Relaxed structures from a DFT study of one Ta atom on free-standing pristine monolayer 1H-MoSe2

They can include metastable forms and reference structures, such as a clean host or a free molecule. Learned potentials proposed many of the starting structures, and made any amorphous part.

A slab (27 Mo, 54 Se and 1 Ta atoms, net moment 3 μB), relaxed in r2SCAN+rVV10:
82
Lattice="14.8664 8.5831 0 -14.8664 8.5831 0 0 0 17" pbc="T T F"
Se -8.262 6.676 6.047
Se -4.957 6.675 6.047
Se 1.65 6.674 6.047
Se 4.956 6.676 6.047
Se -6.608 9.538 6.047
Se 3.301 9.537 6.047
Se 1.651 0.954 6.073
Se -3.306 3.805 6.065
Se 0 3.804 6.065
Se 3.305 3.813 6.054
Se 6.616 3.82 6.055
Se -11.572 6.682 6.065
Se -1.653 6.665 6.054
Se 8.266 6.682 6.065
Se 11.581 6.687 6.136
Se -9.913 9.54 6.054
Se -3.302 9.536 6.054
Se -0.004 9.536 6.054
Se 6.606 9.539 6.054
Se 9.909 9.537 6.072
Se 13.213 9.515 6.136
Se -4.947 12.402 6.065
Se -1.653 12.397 6.073
Se 1.642 12.401 6.065
Se 4.944 12.403 6.054
Se 8.255 12.396 6.054
Se -0.02 15.27 6.135
Mo 0.028 1.917 7.742
Mo 3.31 1.911 7.721
Mo -8.264 4.771 7.708
Mo -4.962 4.775 7.712
Mo -1.653 4.764 7.722
Mo 1.656 4.774 7.712
Mo 4.957 4.771 7.708
Mo 8.261 4.77 7.722
Mo -13.193 7.65 7.742
Mo -9.904 7.631 7.712
Mo -6.609 7.63 7.704
Mo -3.306 7.625 7.708
Mo 0 7.625 7.708
Mo 3.303 7.629 7.704
Mo 6.598 7.631 7.712
Mo 9.887 7.65 7.742
Mo -8.257 10.492 7.708
Mo -4.96 10.483 7.712
Mo -1.653 10.482 7.721
Mo 1.654 10.482 7.712
Mo 4.95 10.491 7.708
Mo 8.25 10.495 7.721
Mo 11.532 10.5 7.741
Mo -3.299 13.322 7.742
Mo -0.006 13.322 7.742
Mo 3.299 13.353 7.722
Mo 13.214 7.629 7.807
Se 1.678 0.969 9.404
Se -6.617 3.824 9.37
Se -3.32 3.842 9.384
Se 0.013 3.841 9.384
Se 3.311 3.824 9.371
Se 6.604 3.814 9.37
Se -11.533 6.675 9.384
Se -8.254 6.676 9.366
Se -4.961 6.682 9.366
Se -1.653 6.678 9.369
Se 1.654 6.681 9.366
Se 4.947 6.676 9.367
Se 8.228 6.675 9.384
Se -9.9 9.539 9.371
Se -6.612 9.531 9.366
Se -3.309 9.525 9.37
Se 0.003 9.525 9.37
Se 3.306 9.53 9.366
Se 6.594 9.539 9.371
Se 9.882 9.553 9.404
Se -4.972 12.372 9.384
Se -1.653 12.367 9.404
Se 1.667 12.371 9.384
Se 4.956 12.397 9.369
Se -1.653 1.065 9.495
Se 11.466 6.621 9.494
Se 0.094 15.204 9.492
Ta 13.213 7.632 10.953

A slab (27 Mo, 54 Se and 1 Ta atoms, net moment 1 μB), relaxed in r2SCAN+rVV10:
82
Lattice="14.8664 8.5831 0 -14.8664 8.5831 0 0 0 17" pbc="T T F"
Se -1.618 0.933 5.69
Se 0.004 3.875 5.707
Se -13.163 9.503 5.745
Se -3.354 15.225 5.707
Se 0.055 15.23 5.744
Se -6.587 3.802 5.797
Se -3.283 3.768 5.78
Se 3.322 3.799 5.781
Se -11.544 6.664 5.804
Se -8.244 6.665 5.809
Se -4.94 6.656 5.797
Se -1.647 6.681 5.78
Se 1.669 6.683 5.783
Se 4.966 6.669 5.793
Se 8.257 6.668 5.779
Se -9.901 9.535 5.806
Se -6.596 9.52 5.802
Se -3.293 9.53 5.793
Se 0.018 9.534 5.792
Se 3.323 9.534 5.802
Se 6.632 9.532 5.797
Se 9.961 9.541 5.779
Se -8.249 12.383 5.792
Se -4.954 12.378 5.783
Se -1.63 12.389 5.781
Se 1.658 12.389 5.806
Se 4.971 12.389 5.808
Mo 0.03 1.934 7.312
Mo -1.66 16.173 7.312
Mo -3.193 1.842 7.427
Mo 3.296 1.909 7.446
Mo -4.925 4.739 7.445
Mo -1.634 4.755 7.418
Mo 1.657 4.757 7.418
Mo 4.966 4.758 7.448
Mo -13.204 7.622 7.444
Mo -3.29 7.62 7.449
Mo 0.01 7.623 7.442
Mo 6.622 7.621 7.449
Mo 9.93 7.619 7.418
Mo -1.638 10.485 7.448
Mo 8.299 10.478 7.445
Mo -6.597 13.345 7.442
Mo -3.292 13.351 7.418
Mo -0.006 13.356 7.446
Mo -8.238 4.756 7.463
Mo -9.902 7.624 7.464
Mo -6.588 7.614 7.462
Mo 3.315 7.621 7.453
Mo -8.245 10.483 7.46
Mo -4.943 10.484 7.453
Mo 1.665 10.481 7.46
Mo 4.978 10.48 7.462
Mo 3.312 13.346 7.464
Se -3.242 3.742 9.085
Se -6.57 3.792 9.112
Se -0.019 3.771 9.06
Se 3.301 3.821 9.097
Se -4.926 6.645 9.11
Se -11.556 6.671 9.115
Se -8.242 6.665 9.12
Se -1.639 6.653 9.094
Se 1.654 6.651 9.097
Se 4.97 6.667 9.107
Se 8.285 6.675 9.093
Se 11.59 6.713 9.06
Se -9.909 9.541 9.11
Se -6.588 9.527 9.116
Se -3.289 9.528 9.107
Se 0.008 9.523 9.109
Se 3.322 9.524 9.116
Se 6.648 9.526 9.11
Se 10.004 9.519 9.085
Se -8.244 12.397 9.109
Se -4.934 12.407 9.097
Se -1.659 12.396 9.097
Se 1.648 12.393 9.11
Se 4.973 12.387 9.12
Se 1.619 0.937 9.152
Se -0.003 15.295 9.153
Ta -0.978 0.564 9.363
Se -2.069 1.194 11.31

A slab (27 Mo, 54 Se and 1 Ta atoms, net moment 3 μB), relaxed in r2SCAN+rVV10:
82
Lattice="14.8664 8.5831 0 -14.8664 8.5831 0 0 0 17" pbc="T T F"
Se -6.59 9.526 6.047
Se -3.284 9.524 6.047
Se 3.322 9.523 6.047
Se 6.628 9.526 6.047
Se -4.935 12.387 6.047
Se 4.974 12.387 6.047
Se -1.614 0.953 6.136
Se 1.652 0.953 6.136
Se -6.588 3.806 6.054
Se -3.285 3.803 6.072
Se 0.019 3.781 6.136
Se 3.323 3.803 6.073
Se -8.25 6.67 6.054
Se -4.939 6.663 6.054
Se -1.634 6.654 6.065
Se 1.672 6.654 6.065
Se 4.977 6.662 6.054
Se 8.288 6.67 6.055
Se -9.9 9.531 6.065
Se 0.019 9.514 6.054
Se 9.938 9.531 6.065
Se -8.241 12.389 6.054
Se -1.63 12.385 6.054
Se 1.668 12.385 6.054
Se 0.019 15.246 6.072
Se -3.276 15.251 6.065
Se 3.313 15.251 6.065
Mo -3.308 1.916 7.742
Mo -4.944 4.762 7.721
Mo -1.661 4.767 7.742
Mo 1.7 4.767 7.742
Mo 4.982 4.761 7.721
Mo -9.895 7.62 7.722
Mo -6.592 7.621 7.708
Mo -3.29 7.624 7.712
Mo 0.019 7.614 7.722
Mo 3.328 7.624 7.712
Mo 6.629 7.621 7.708
Mo 9.933 7.62 7.722
Mo -11.521 10.499 7.742
Mo -8.232 10.48 7.712
Mo -4.937 10.479 7.704
Mo -1.634 10.475 7.708
Mo 1.672 10.474 7.708
Mo 4.974 10.479 7.704
Mo 8.27 10.48 7.712
Mo -6.584 13.341 7.708
Mo -3.287 13.332 7.712
Mo 0.019 13.331 7.721
Mo 3.325 13.332 7.712
Mo 6.622 13.341 7.708
Mo -1.627 16.171 7.742
Mo 1.665 16.171 7.742
Mo 0.019 1.896 7.807
Se -3.312 3.819 9.404
Se 3.349 3.818 9.404
Se -8.238 6.663 9.369
Se -4.945 6.674 9.371
Se -1.648 6.691 9.384
Se 1.686 6.691 9.384
Se 4.983 6.674 9.371
Se 8.276 6.663 9.37
Se -9.861 9.525 9.384
Se -6.581 9.526 9.366
Se -3.288 9.531 9.366
Se 0.019 9.527 9.369
Se 3.326 9.531 9.366
Se 6.62 9.526 9.366
Se 9.9 9.525 9.384
Se -8.228 12.389 9.371
Se -4.939 12.38 9.366
Se -1.636 12.374 9.371
Se 1.675 12.374 9.371
Se 4.978 12.38 9.366
Se 8.266 12.389 9.371
Se -3.3 15.221 9.384
Se 0.019 15.216 9.404
Se 3.338 15.221 9.384
Se 0.018 3.914 9.494
Se -13.1 9.469 9.494
Se 13.139 9.471 9.492
Ta 0.02 1.896 10.953

A slab (27 Mo, 54 Se and 1 Ta atoms, net moment 3 μB), relaxed in r2SCAN+rVV10:
82
Lattice="14.8664 8.5831 0 -14.8664 8.5831 0 0 0 17" pbc="T T F"
Se 3.286 3.807 6.428
Se -8.26 6.669 6.441
Se 1.648 6.708 6.422
Se 4.96 6.682 6.397
Se 8.287 6.69 6.439
Se -9.895 9.519 6.425
Se -6.587 9.512 6.405
Se -3.292 9.527 6.436
Se -0.007 9.543 6.439
Se 6.617 9.548 6.42
Se 3.296 9.572 6.403
Se -8.254 12.396 6.399
Se -4.945 12.398 6.421
Se 4.955 12.415 6.436
Se -6.582 3.824 6.471
Se -0.052 3.91 6.473
Se -4.941 6.639 6.471
Se -1.671 6.664 6.491
Se -13.178 9.451 6.492
Se -1.635 12.412 6.472
Se 1.628 12.429 6.471
Se 3.281 15.25 6.489
Se -3.279 3.747 6.608
Se 11.608 6.712 6.563
Se 9.971 9.555 6.562
Se -0.046 15.305 6.608
Se -1.535 1.015 6.864
Mo -8.259 4.769 8.106
Mo 1.662 4.825 8.093
Mo 4.961 4.773 8.058
Mo -9.897 7.622 8.111
Mo -6.604 7.626 8.094
Mo -3.315 7.647 8.125
Mo 6.6 7.627 8.07
Mo 0.003 7.651 8.109
Mo 3.32 7.667 8.055
Mo -11.513 10.475 8.099
Mo -8.225 10.485 8.059
Mo -4.958 10.481 8.074
Mo -1.653 10.488 8.107
Mo 1.652 10.496 8.093
Mo 4.95 10.496 8.073
Mo 8.219 10.497 8.121
Mo -6.615 13.345 8.071
Mo -3.322 13.31 8.123
Mo 3.315 13.336 8.125
Mo 0.351 2.137 8.184
Mo -4.964 4.768 8.177
Mo -1.678 4.825 8.221
Mo 9.878 7.609 8.173
Mo -0.007 13.339 8.178
Mo 1.685 16.145 8.223
Mo 11.503 10.484 8.34
Mo -1.686 16.152 8.34
Se 3.338 3.838 9.741
Se 1.703 6.742 9.738
Se 4.948 6.676 9.714
Se -9.835 9.547 9.743
Se -6.6 9.538 9.737
Se 3.312 9.546 9.735
Se 6.557 9.519 9.744
Se -8.266 12.391 9.716
Se -5 12.36 9.747
Se 8.193 6.638 9.764
Se -8.245 6.677 9.762
Se -4.974 6.707 9.788
Se -1.664 6.776 9.811
Se 9.72 9.51 9.848
Se -3.321 9.559 9.761
Se 0.009 9.55 9.762
Se -1.674 12.357 9.795
Se 1.672 12.364 9.788
Se 4.969 12.373 9.76
Se 8.218 12.4 9.794
Se 3.384 15.197 9.817
Se -3.343 3.863 9.903
Se 0.037 4.09 9.946
Se -12.967 9.431 9.94
Se -3.424 15.103 9.851
Se 0.021 15.189 9.906
Se 12.552 9.154 10.438
Ta -0.293 1.741 10.603

A slab (27 Mo, 54 Se and 1 Ta atoms, net moment 3 μB), relaxed in r2SCAN+rVV10:
82
Lattice="14.8664 8.5831 0 -14.8664 8.5831 0 0 0 17" pbc="T T F"
Se -1.653 0.979 5.69
Se -3.302 3.863 5.745
Se -0.004 3.863 5.745
Se -13.161 9.496 5.707
Se 9.856 9.496 5.708
Se -6.604 3.824 5.782
Se 3.299 3.824 5.782
Se 6.607 3.813 5.793
Se -8.253 6.678 5.793
Se -4.961 6.672 5.807
Se -1.653 6.684 5.805
Se 1.655 6.672 5.806
Se 4.947 6.678 5.793
Se 8.251 6.664 5.78
Se 11.591 6.702 5.779
Se -9.896 9.534 5.783
Se -6.601 9.541 5.803
Se -3.304 9.541 5.809
Se -0.002 9.541 5.809
Se 3.295 9.541 5.803
Se 6.591 9.534 5.783
Se -4.948 12.407 5.797
Se -1.653 12.407 5.797
Se 1.642 12.407 5.797
Se 4.955 12.397 5.793
Se 3.311 15.247 5.78
Se -0.03 15.285 5.779
Mo 0.037 1.906 7.311
Mo 11.525 10.49 7.313
Mo 3.296 1.903 7.418
Mo -4.954 4.746 7.447
Mo 1.649 4.747 7.446
Mo -8.257 4.769 7.449
Mo -1.653 4.767 7.445
Mo 4.952 4.768 7.449
Mo 8.259 4.771 7.449
Mo -13.218 7.637 7.418
Mo -9.911 7.628 7.443
Mo 6.606 7.628 7.442
Mo 9.912 7.637 7.419
Mo 13.214 7.743 7.426
Mo 8.264 10.487 7.418
Mo -3.295 13.379 7.445
Mo -0.011 13.379 7.445
Mo 3.302 13.354 7.449
Mo -6.609 7.631 7.461
Mo -3.305 7.626 7.465
Mo -0.001 7.625 7.465
Mo 3.304 7.632 7.461
Mo -8.261 10.491 7.454
Mo -4.953 10.501 7.462
Mo -1.653 10.501 7.463
Mo 1.648 10.501 7.462
Mo 4.956 10.491 7.453
Se 1.603 0.945 9.06
Se 3.307 3.795 9.097
Se 6.607 3.818 9.108
Se -11.577 6.684 9.094
Se -8.268 6.675 9.11
Se -4.962 6.661 9.111
Se -1.653 6.67 9.116
Se 1.656 6.661 9.11
Se 4.962 6.675 9.11
Se 8.271 6.684 9.094
Se 11.594 6.751 9.085
Se -9.932 9.537 9.097
Se -6.61 9.545 9.117
Se -3.305 9.543 9.12
Se -0.001 9.543 9.12
Se 3.304 9.545 9.116
Se 6.626 9.537 9.097
Se 9.956 9.528 9.06
Se -4.945 12.425 9.11
Se -1.653 12.428 9.112
Se 1.639 12.425 9.11
Se 4.954 12.401 9.107
Se 8.254 12.378 9.097
Se -0.033 15.334 9.085
Se -3.274 3.78 9.154
Se -0.031 3.781 9.152
Ta -1.651 1.719 9.364
Se 13.206 9.042 11.31

A slab (27 Mo, 54 Se and 1 Ta atoms, net moment 3 μB), relaxed in r2SCAN+rVV10:
82
Lattice="14.8664 8.5831 0 -14.8664 8.5831 0 0 0 17" pbc="T T F"
Se 0.026 4.312 6.299
Se 12.988 9.283 6.437
Se -1.702 6.978 6.519
Se -3.264 3.722 6.635
Se -4.971 6.688 6.628
Se 9.76 9.413 6.641
Se -8.263 6.641 6.72
Se 1.684 6.797 6.687
Se 3.301 9.539 6.736
Se 6.556 9.457 6.747
Se -6.623 9.554 6.731
Se -3.344 9.674 6.675
Se 0.004 9.66 6.683
Se 8.242 12.329 6.663
Se 1.653 12.432 6.745
Se 4.956 12.364 6.712
Se 6.522 3.793 6.823
Se 4.909 6.575 6.804
Se 8.179 6.615 6.781
Se -9.894 9.474 6.786
Se -5.018 12.441 6.762
Se -1.661 12.477 6.756
Se -3.367 15.207 6.774
Se 0.071 15.292 6.833
Se 3.242 3.651 6.91
Se -11.583 6.709 6.853
Se 1.488 1.08 7.268
Ta -0.929 2.585 7.762
Mo -1.69 5.136 8.159
Mo -4.952 4.745 8.258
Mo -6.583 7.603 8.341
Mo -3.34 7.737 8.279
Mo -0.035 7.748 8.308
Mo 11.401 10.274 8.283
Mo 1.544 4.92 8.352
Mo 3.284 7.642 8.411
Mo 6.55 7.575 8.444
Mo 9.833 7.603 8.414
Mo -8.244 10.447 8.444
Mo 8.238 10.433 8.366
Mo -4.975 10.529 8.384
Mo -1.666 10.549 8.364
Mo 1.65 10.522 8.386
Mo 4.949 10.471 8.391
Mo 3.343 13.299 8.406
Mo 6.635 13.298 8.353
Mo -3.348 13.352 8.434
Mo 0.012 13.364 8.442
Mo -1.658 16.151 8.389
Mo 4.865 4.697 8.495
Mo 8.2 4.743 8.46
Mo -9.832 7.58 8.461
Mo -11.366 10.269 8.633
Mo 1.693 16.15 8.635
Mo 0.944 2.142 9.47
Se -3.242 3.784 9.778
Se -1.509 1.025 9.9
Se -4.912 6.635 9.942
Se -6.538 3.791 9.978
Se -0.211 4.223 10
Se -8.15 6.587 10.042
Se 1.58 6.773 10.034
Se -1.725 6.856 9.969
Se -6.546 9.482 10.044
Se -3.321 9.575 10.006
Se -0.022 9.59 10.019
Se 5.015 12.353 10.048
Se 4.881 6.638 10.111
Se 8.208 6.651 10.107
Se 11.529 6.69 10.071
Se 6.589 9.518 10.055
Se 9.86 9.503 10.086
Se 3.291 9.551 10.056
Se -8.31 12.352 10.125
Se -4.988 12.388 10.095
Se -1.67 12.399 10.071
Se 1.673 12.383 10.073
Se 3.446 15.086 10.124
Se -0.066 15.214 10.15
Se 3.036 3.705 10.155
Se -9.679 9.403 10.218
Se -12.707 9.057 10.701

A slab (27 Mo, 54 Se and 1 Ta atoms, net moment 3 μB), relaxed in r2SCAN+rVV10:
82
Lattice="14.8664 8.5831 0 -14.8664 8.5831 0 0 0 17" pbc="T T F"
Se 0.216 4.51 6.451
Se 12.72 9.011 6.461
Se -3.181 3.739 6.843
Se -1.638 6.849 6.943
Se 9.758 9.431 6.936
Ta -0.825 2.387 6.972
Se -8.272 6.683 7.012
Se -4.942 6.683 6.962
Se -6.614 9.532 7.037
Se 6.567 9.516 7.044
Se -3.307 9.578 7.045
Se 4.955 12.405 7.035
Se 8.258 12.381 6.963
Se 3.333 3.819 7.056
Se 8.206 6.616 7.052
Se -11.59 6.696 7.065
Se 4.961 6.685 7.076
Se 1.758 6.85 7.065
Se -9.943 9.549 7.067
Se 0.022 9.608 7.05
Se 3.319 9.587 7.073
Se -8.269 12.385 7.069
Se -4.992 12.358 7.074
Se -1.66 12.387 7.075
Se 1.656 12.411 7.066
Se -3.401 15.081 7.065
Se 0.009 15.23 7.052
Se 1.477 1.056 7.177
Mo -1.503 4.89 8.481
Mo 11.51 10.298 8.481
Mo -4.899 4.736 8.561
Mo 1.672 4.859 8.631
Mo -3.303 7.635 8.649
Mo 8.252 10.482 8.648
Mo -1.717 16.149 8.63
Mo 3.294 1.928 8.747
Mo -8.231 4.768 8.657
Mo 4.958 4.775 8.728
Mo -9.91 7.628 8.702
Mo -6.593 7.603 8.657
Mo 6.607 7.619 8.726
Mo 9.855 7.581 8.681
Mo 0.015 7.7 8.682
Mo -8.259 10.47 8.711
Mo -4.973 10.465 8.72
Mo -1.644 10.493 8.726
Mo 1.664 10.521 8.737
Mo 4.967 10.518 8.718
Mo -6.628 13.322 8.739
Mo -0.005 13.346 8.725
Mo 3.32 13.36 8.709
Mo 1.625 16.206 8.744
Mo 3.357 7.701 8.751
Mo -3.34 13.271 8.751
Mo 0.059 1.897 9.142
Se -3.176 3.74 10.084
Se -6.519 3.824 10.269
Se -4.921 6.592 10.271
Se -8.23 6.658 10.329
Se -1.646 6.665 10.284
Se 1.67 6.723 10.342
Se 9.917 9.533 10.287
Se 13.068 9.451 10.348
Se -3.334 15.223 10.341
Se 3.27 3.858 10.355
Se 0.009 4 10.364
Se 4.974 6.679 10.403
Se 8.249 6.659 10.387
Se -9.897 9.527 10.373
Se -6.61 9.476 10.357
Se -3.307 9.498 10.356
Se 0.008 9.552 10.387
Se 3.33 9.594 10.408
Se 6.637 9.558 10.355
Se -4.991 12.345 10.409
Se -8.278 12.367 10.387
Se -1.646 12.379 10.401
Se 1.667 12.428 10.385
Se 5.005 12.43 10.356
Se 3.317 15.248 10.369
Se -0.056 15.265 10.353
Se -13.04 9.429 10.549

A slab (27 Mo, 54 Se and 1 Ta atoms, net moment 3 μB), relaxed in r2SCAN+rVV10:
82
Lattice="14.8664 8.5831 0 -14.8664 8.5831 0 0 0 17" pbc="T T F"
Se 0.424 4.052 5.689
Ta -0.662 3.415 7.636
Se -1.639 0.981 7.849
Se -3.26 3.79 7.847
Se 1.634 0.985 7.942
Se -6.599 3.812 7.891
Se 3.221 3.789 7.916
Se 6.577 3.796 7.891
Se -1.623 6.625 7.941
Se 1.601 6.596 7.916
Se 4.928 6.646 7.89
Se -8.264 6.668 7.892
Se -4.942 6.675 7.904
Se 8.253 6.657 7.881
Se -9.926 9.529 7.908
Se -6.611 9.521 7.894
Se -3.296 9.505 7.905
Se -0.002 9.507 7.908
Se 3.285 9.499 7.891
Se 6.6 9.519 7.881
Se 9.914 9.525 7.885
Se -4.963 12.377 7.886
Se -1.649 12.377 7.892
Se 1.648 12.382 7.894
Se 4.946 12.381 7.885
Se -3.29 15.247 7.891
Se 0.017 15.25 7.905
Se 3.292 15.261 7.905
Mo 6.597 7.61 9.538
Mo 9.913 7.617 9.537
Mo -4.957 10.474 9.549
Mo 4.947 10.468 9.539
Mo 8.261 10.478 9.537
Mo -6.619 13.334 9.54
Mo -3.307 13.335 9.541
Mo 3.301 13.338 9.548
Mo 6.604 13.337 9.541
Mo 1.552 4.696 9.575
Mo 4.926 4.749 9.556
Mo -4.936 4.762 9.554
Mo -9.911 7.615 9.559
Mo -6.607 7.612 9.553
Mo -3.299 7.611 9.583
Mo -0.007 7.609 9.583
Mo 3.284 7.593 9.556
Mo -11.572 10.473 9.583
Mo -8.263 10.475 9.553
Mo -1.652 10.477 9.56
Mo 1.649 10.474 9.552
Mo 11.562 10.477 9.556
Mo -0.003 13.339 9.553
Mo -1.636 16.21 9.555
Mo 1.65 16.206 9.583
Mo 0.018 1.861 9.69
Mo -1.671 4.786 9.687
Se 3.265 3.812 11.222
Se 1.642 6.622 11.222
Se -8.259 6.653 11.209
Se -4.963 6.652 11.219
Se 4.946 6.656 11.204
Se 8.254 6.66 11.193
Se -9.898 9.522 11.222
Se -6.608 9.522 11.208
Se -3.31 9.536 11.219
Se 0.005 9.534 11.222
Se 3.299 9.51 11.204
Se 6.603 9.519 11.192
Se 9.902 9.518 11.197
Se -8.273 12.386 11.204
Se -4.965 12.387 11.199
Se -1.659 12.388 11.209
Se 1.652 12.384 11.208
Se 4.954 12.374 11.199
Se 8.26 12.389 11.194
Se -3.3 15.242 11.196
Se -0.011 15.243 11.22
Se 3.312 15.232 11.218
Se -3.345 3.774 11.256
Se -0.023 3.788 11.311
Se -1.645 6.728 11.293
Se -13.153 9.496 11.294
Se 13.17 9.501 11.257

A slab (27 Mo, 54 Se and 1 Ta atoms, net moment 3 μB), relaxed in r2SCAN+rVV10:
82
Lattice="14.8664 8.5831 0 -14.8664 8.5831 0 0 0 17" pbc="T T F"
Se -9.708 9.378 6.742
Se 9.665 9.379 6.739
Se 0.012 4.051 6.802
Se -11.506 6.642 6.85
Se -8.174 6.58 6.833
Se -4.909 6.622 6.845
Se 4.883 6.63 6.843
Se 8.141 6.583 6.833
Se 11.459 6.624 6.85
Se -1.658 6.867 6.762
Se 1.634 6.903 6.756
Se -13.066 9.443 6.828
Se 12.99 9.395 6.756
Se -6.553 9.48 6.84
Se 6.512 9.485 6.837
Se -3.316 9.584 6.836
Se 3.282 9.599 6.836
Se -0.022 9.659 6.832
Se -8.316 12.33 6.841
Se 8.288 12.326 6.845
Se -5.01 12.375 6.83
Se -1.686 12.444 6.841
Se 1.645 12.45 6.843
Se 4.972 12.386 6.832
Se -0.026 15.282 6.836
Se -3.232 3.707 6.923
Se 3.208 3.727 6.913
Ta -1.319 2.52 8.5
Mo 1.386 2.662 8.5
Mo -4.93 4.709 8.5
Mo 4.917 4.722 8.5
Mo -1.64 5.123 8.5
Mo 1.618 5.181 8.5
Mo -9.787 7.553 8.5
Mo -6.551 7.566 8.5
Mo 6.517 7.573 8.5
Mo 9.752 7.551 8.5
Mo -3.296 7.684 8.5
Mo 3.273 7.697 8.5
Mo -0.015 7.774 8.5
Mo -11.217 10.173 8.5
Mo 11.174 10.174 8.5
Mo -8.212 10.408 8.5
Mo 8.165 10.399 8.5
Mo -4.959 10.489 8.5
Mo 4.924 10.499 8.5
Mo -1.677 10.553 8.5
Mo 1.635 10.557 8.5
Mo -6.68 13.279 8.5
Mo -3.38 13.327 8.5
Mo 3.337 13.339 8.5
Mo 6.646 13.281 8.5
Mo -0.023 13.39 8.5
Mo -1.73 16.126 8.5
Mo 1.668 16.131 8.5
Se -3.232 3.707 10.077
Se 3.208 3.727 10.088
Se 0.012 4.05 10.198
Se -8.174 6.58 10.168
Se -4.909 6.622 10.156
Se 4.883 6.63 10.158
Se 8.141 6.583 10.167
Se 11.459 6.624 10.151
Se -1.658 6.867 10.239
Se 1.634 6.903 10.245
Se -13.066 9.443 10.173
Se 12.99 9.395 10.244
Se -6.552 9.48 10.16
Se 6.512 9.485 10.164
Se -3.316 9.584 10.165
Se 3.282 9.599 10.165
Se -0.022 9.659 10.169
Se -8.316 12.33 10.16
Se 8.288 12.326 10.156
Se -5.01 12.375 10.17
Se -1.686 12.445 10.159
Se 1.645 12.45 10.158
Se 4.972 12.386 10.169
Se 3.36 15.225 10.151
Se -0.026 15.282 10.165
Se -9.708 9.378 10.259
Se 9.665 9.379 10.261

A slab (27 Mo, 54 Se and 1 Ta atoms, net moment 3 μB), relaxed in r2SCAN+rVV10:
82
Lattice="14.8664 8.5831 0 -14.8664 8.5831 0 0 0 17" pbc="T T F"
Se -1.645 6.916 6.638
Se 9.626 9.396 6.647
Se -3.345 3.815 6.75
Se 0.069 3.89 6.735
Se -12.968 9.437 6.711
Se 12.958 9.431 6.666
Se 3.358 3.761 6.832
Se -11.497 6.645 6.819
Se 4.916 6.645 6.8
Se 8.165 6.599 6.783
Se 11.49 6.642 6.784
Se -8.22 6.651 6.797
Se -4.942 6.694 6.773
Se 1.664 6.699 6.791
Se -9.789 9.493 6.803
Se -6.567 9.53 6.788
Se 3.276 9.546 6.784
Se 6.503 9.496 6.786
Se -3.304 9.618 6.771
Se 0.02 9.616 6.774
Se -8.264 12.361 6.803
Se -4.975 12.401 6.781
Se -1.643 12.446 6.785
Se 1.668 12.432 6.783
Se 4.961 12.38 6.785
Se 8.229 12.367 6.778
Se 0.033 15.304 6.799
Ta -1.55 2.744 8.328
Mo -4.992 4.777 8.411
Mo -1.649 5.229 8.39
Mo -6.567 7.626 8.447
Mo 9.779 7.577 8.437
Mo -3.286 7.714 8.422
Mo -0.004 7.713 8.431
Mo 11.104 10.196 8.396
Mo 8.154 10.429 8.44
Mo -4.945 10.515 8.448
Mo -1.642 10.542 8.437
Mo 1.655 10.534 8.446
Mo -3.333 13.349 8.443
Mo 6.614 13.32 8.449
Mo 0.023 13.389 8.443
Mo -1.689 16.157 8.411
Mo 4.971 4.746 8.473
Mo 1.71 4.802 8.452
Mo -13.122 7.623 8.486
Mo -9.834 7.603 8.474
Mo 3.285 7.65 8.454
Mo 6.548 7.594 8.456
Mo -11.386 10.403 8.506
Mo -8.189 10.461 8.472
Mo 4.909 10.482 8.453
Mo -6.633 13.311 8.459
Mo 3.337 13.325 8.457
Mo 0.697 1.8 8.573
Se -3.304 3.784 10
Se 3.344 3.791 10.124
Se 0.008 3.91 10.077
Se -8.195 6.637 10.117
Se 8.182 6.614 10.12
Se -4.916 6.669 10.08
Se 1.644 6.707 10.102
Se 4.916 6.662 10.123
Se 11.51 6.667 10.079
Se -6.542 9.517 10.124
Se 6.519 9.505 10.115
Se 13.135 9.472 10.068
Se -3.293 9.598 10.1
Se 0.009 9.604 10.101
Se 3.271 9.55 10.119
Se -8.251 12.368 10.135
Se -4.959 12.401 10.119
Se -1.644 12.439 10.095
Se 1.657 12.427 10.114
Se 4.97 12.376 10.121
Se 8.264 12.37 10.088
Se 3.379 15.2 10.124
Se -0.006 15.29 10.088
Se -1.655 6.879 10.185
Se 9.678 9.408 10.207
Se -9.757 9.48 10.167
Se -12.911 9.371 10.362

A slab (27 Mo and 54 Se atoms), relaxed in r2SCAN+rVV10:
81
Lattice="14.8664 8.5831 0 -14.8664 8.5831 0 0 0 17" pbc="T T F"
Se -3.305 3.785 6.848
Se 6.528 3.781 6.849
Se -0.068 3.973 6.812
Se -8.209 6.603 6.835
Se 4.891 6.618 6.849
Se 8.211 6.643 6.844
Se -4.949 6.654 6.841
Se 11.52 6.662 6.836
Se -1.68 6.759 6.833
Se 1.616 6.846 6.765
Se -13.114 9.394 6.813
Se -9.781 9.415 6.765
Se -6.588 9.512 6.843
Se 6.588 9.489 6.839
Se 9.883 9.5 6.837
Se -3.325 9.565 6.836
Se -0.034 9.611 6.835
Se 3.297 9.561 6.843
Se 8.271 12.347 6.836
Se -5.004 12.398 6.839
Se -1.687 12.425 6.837
Se 1.641 12.408 6.841
Se 4.973 12.36 6.836
Se 3.363 15.188 6.832
Se -0.024 15.263 6.847
Se 3.098 3.692 6.933
Se 13.2 9.521 6.862
Mo 1.149 2.569 8.5
Mo -4.959 4.739 8.5
Mo 4.855 4.707 8.5
Mo 8.196 4.738 8.5
Mo -1.729 4.874 8.5
Mo 1.517 5.1 8.5
Mo -9.839 7.56 8.5
Mo -6.591 7.595 8.5
Mo 6.554 7.585 8.5
Mo 9.871 7.601 8.5
Mo 13.165 7.613 8.5
Mo -3.325 7.665 8.5
Mo -0.02 7.722 8.5
Mo 3.269 7.656 8.5
Mo -11.343 10.202 8.5
Mo -8.252 10.441 8.5
Mo 8.236 10.445 8.5
Mo 11.532 10.446 8.5
Mo -4.969 10.496 8.5
Mo -1.686 10.532 8.5
Mo 1.635 10.516 8.5
Mo 4.958 10.471 8.5
Mo -3.352 13.347 8.5
Mo 3.327 13.31 8.5
Mo 6.631 13.296 8.5
Mo -0.024 13.355 8.5
Mo 1.705 16.086 8.5
Se 3.098 3.692 10.067
Se 13.2 9.521 10.137
Se -3.305 3.785 10.151
Se 6.528 3.781 10.151
Se -0.068 3.973 10.188
Se -8.209 6.603 10.165
Se 4.891 6.618 10.15
Se 8.211 6.644 10.155
Se -4.949 6.654 10.159
Se 11.52 6.662 10.164
Se -1.68 6.759 10.167
Se 1.616 6.846 10.235
Se -13.114 9.394 10.187
Se -9.781 9.415 10.235
Se -6.588 9.512 10.157
Se 6.588 9.489 10.161
Se 9.883 9.5 10.163
Se -3.325 9.565 10.164
Se -0.034 9.611 10.165
Se 3.297 9.561 10.157
Se 8.271 12.347 10.163
Se -5.004 12.398 10.161
Se -1.687 12.426 10.163
Se 1.641 12.408 10.159
Se 4.973 12.36 10.164
Se 3.362 15.187 10.167
Se -0.024 15.263 10.152
